Trigonal GeAs2S4 from first principles

GeAs2S4 was derived from GeBi2S4 (R-3m; itself a constructed crystal) by replacing Bi by As.

Method
The geometry is from r2SCAN+rVV10 (our DFT code, 500 eV cutoff) under symmetry constraints. Single-point runs followed with the hybrid HSE06 (our DFT code). Values from rVV10 (our DFT code) follow a separate relaxation.

Computing times, on virtual CPUs of a shared Intel Xeon server
Method | k-points | One run
r2SCAN+rVV10 (our DFT code) | 8×8×8 | 2 min on 1 CPU
rVV10 (our DFT code) | 8×8×8 | 2.2 min on 1 CPU
HSE06 (our DFT code) | 4×4×4 | 95 s on 1 CPU
DD-RSH-CAM (our DFT code) | 4×4×4 | 2 min on 1 CPU
One run is the wall time to compute the 7-atom cell from scratch, at fixed geometry with those k-points, plus any analysis of its bands, orbitals and charges, which differs between methods. One run of DD-RSH-CAM (our DFT code) leaves out the run for its permittivity.

A machine-learned potential finds that this structure, once disturbed, distorts and gains at least 14 meV per atom. The formation energy's elemental references include the S8 molecule.

Properties
Property | Method and value
Band gap (eV) | r2SCAN+rVV10 gives 0.88, HSE06 gives 1.11, rVV10 gives 0.76
Formation energy (eV/atom) | r2SCAN+rVV10 gives −0.170, rVV10 gives −0.255
Volume per atom (Å³) | r2SCAN+rVV10 gives 20.06, rVV10 gives 21.13
Bulk modulus (GPa) | rVV10 gives 45
Harmonic-mean electron mass (m_e) | r2SCAN+rVV10 gives 0.242, rVV10 gives 0.227

In r2SCAN+rVV10 the gap is indirect; the valence edge is mainly S p; the conduction edge is mainly As p and S s.

Stability
At 0 K, r2SCAN+rVV10 finds it unstable, with imaginary vibration at the zone centre (down to 95i cm⁻¹), though local-orbital LDA in the program CP2K finds no imaginary vibration at the zone centre.

Structure
The crystal is trigonal (R-3m). Its primitive cell in extended XYZ format, in Å:
7
Lattice="-1.8276 3.1655 0 1.8276 3.1655 0 -1.8276 -1.0552 -12.1373" pbc="T T T"
S 0 2.11 -7.535
S -1.828 3.166 -4.602
S 0 2.11 -1.584
S -1.828 3.166 -10.553
Ge 0 0 0
As -1.828 1.055 -8.854
As 0 4.221 -3.283